Relaxed surfaces of ZnBeS2 (I-42d)

Miller indices refer to the conventional cell with roughly a = 5.1 Å, c = 10.1 Å. A slab's termination, or an adsorbate's site, needn't be the most stable one. Unless it was free, the lattice is the bulk crystal's, which may come from another functional.

A (110) slab (6 Be, 12 S and 6 Zn atoms), relaxed in r2SCAN+rVV10:
24
Lattice="6.2177 0 0 -1.9732 5.8963 0 0 0 23.2685" pbc="T T F"
S 2.265 5.24 6.852
S -0.077 2.116 7.102
Be 5.974 0.132 7.493
Zn 1.908 3.112 7.47
Be -0.937 2.906 8.841
S -0.963 5.036 8.773
Zn 1.21 5.857 8.816
S 3.28 2.258 9.069
S 0.161 2.287 10.588
Zn -1.912 5.868 10.747
Be 2.181 2.909 10.766
S 2.14 5.028 10.812
S 3.126 2.08 12.457
Zn -0.925 2.92 12.521
Be 1.195 5.857 12.503
S -0.826 5.235 12.68
S 2.294 5.206 14.199
Be -1.923 5.854 14.428
S 0.023 2.088 14.496
Zn 2.197 2.909 14.452
Zn 2.894 0.164 15.799
Be 4.988 3.08 15.775
S -1.064 5.065 16.167
S 3.252 2.292 16.417

A (102) slab (12 Be, 24 S and 12 Zn atoms), relaxed in r2SCAN+rVV10:
48
Lattice="5.1372 0 0 0 14.4021 0 0 0 23.1848" pbc="T T F"
S 3.924 1.983 6.851
S 4.044 5.4 6.968
S 3.671 12.588 6.984
S 3.795 8.806 7.109
Zn 4.86 0.031 7.448
Be 4.879 3.641 7.495
Be 4.874 7.156 7.535
Zn 4.854 10.746 7.487
Zn 2.664 1.783 8.785
Zn 2.637 5.381 8.796
S 1.322 7.281 8.81
Be 2.616 8.954 8.829
Be 2.65 12.562 8.808
S 1.194 3.576 8.927
S 1.515 10.763 8.878
S 1.379 14.257 8.999
S 3.921 12.659 10.546
S 4.089 1.734 10.659
Be 0.062 3.54 10.729
S 3.73 8.94 10.679
Zn 0.077 10.73 10.723
Be 0.078 14.338 10.701
S 3.896 5.208 10.781
Zn 0.048 7.132 10.756
Zn 2.616 1.708 12.428
S 1.328 3.632 12.404
Be 2.631 5.301 12.455
S 1.521 7.106 12.526
Be 2.647 8.904 12.484
Zn 2.645 12.513 12.461
S 1.161 14.303 12.506
S 1.353 10.583 12.639
S 3.948 8.986 14.186
S 3.762 5.265 14.258
S 4.084 12.48 14.306
S 3.89 1.559 14.375
Zn 0.069 3.459 14.389
Zn 0.096 7.057 14.4
Be 0.081 10.681 14.377
Be 0.047 14.289 14.356
Be 2.305 1.685 15.649
Be 2.311 5.199 15.69
Zn 2.291 8.81 15.737
Zn 2.285 12.496 15.698
S 1.226 0.035 16.076
S 1.476 3.44 16.216
S 1.103 10.655 16.201
S 1.355 6.857 16.334
